Relaxed structures from a DFT study of the gas-phase reaction Si(CH3)3(NHSi(CH3)3) + SiH(NH2)3 → SiH(CH3)3 + Si(CH3)3(NHSi(NH2)3); second reactant: a molecular model of a hydride on nitride, surface modeled: silicon nitride

They can include metastable forms and fragments. Learned potentials proposed many of the starting structures.

A free molecule (3 C, 16 H, 4 N and 2 Si atoms, singlet), relaxed in ωB97X-D3(BJ):
25
pbc="F F F"
C 0.431 1.214 -1.721
H 0.876 1.873 -0.96
H 1.045 1.286 -2.634
H -0.579 1.586 -1.956
Si 0.368 -0.547 -1.092
C -0.405 -1.667 -2.38
H 0.182 -1.655 -3.312
H -1.43 -1.345 -2.624
H -0.449 -2.71 -2.028
C 2.12 -1.125 -0.764
H 2.131 -2.138 -0.332
H 2.642 -0.447 -0.071
H 2.701 -1.149 -1.701
N -0.622 -0.652 0.331
H -1.392 -1.303 0.269
Si -0.744 0.489 1.61
N -1.572 1.983 1.41
H -2.579 1.984 1.354
H -1.172 2.692 0.814
N -1.673 -0.315 2.817
H -1.964 0.194 3.637
H -1.482 -1.281 3.037
N 0.884 0.988 1.872
H 1.067 1.753 2.503
H 1.613 0.294 1.919
